Relaxed crystal structures

EuNi5 (P6/mmm), relaxed in PBE:
{"group": "P6/mmm", "cell": {"a": 4.969, "c": 3.948}, "sites": [["Eu", "1a", 0, 0, 0], ["Ni", "2c", "1/3", "2/3", 0], ["Ni", "3g", 0.5, 0, 0.5]]}

ScFe3Co2 (P6/mmm), relaxed in PBE:
{"group": "P6/mmm", "cell": {"a": 4.797, "c": 4.041}, "sites": [["Sc", "1a", 0, 0, 0], ["Co", "2c", "1/3", "2/3", 0], ["Fe", "3g", 0.5, 0, 0.5]]}

ScFe2Co3 (P6/mmm), relaxed in PBE:
{"group": "P6/mmm", "cell": {"a": 4.863, "c": 3.913}, "sites": [["Sc", "1a", 0, 0, 0], ["Fe", "2c", "1/3", "2/3", 0], ["Co", "3g", 0.5, 0, 0.5]]}

CaFe2Co3 (P6/mmm), relaxed in PBE:
{"group": "P6/mmm", "cell": {"a": 5.057, "c": 3.886}, "sites": [["Ca", "1a", 0, 0, 0], ["Fe", "2c", "1/3", "2/3", 0], ["Co", "3g", 0.5, 0, 0.5]]}
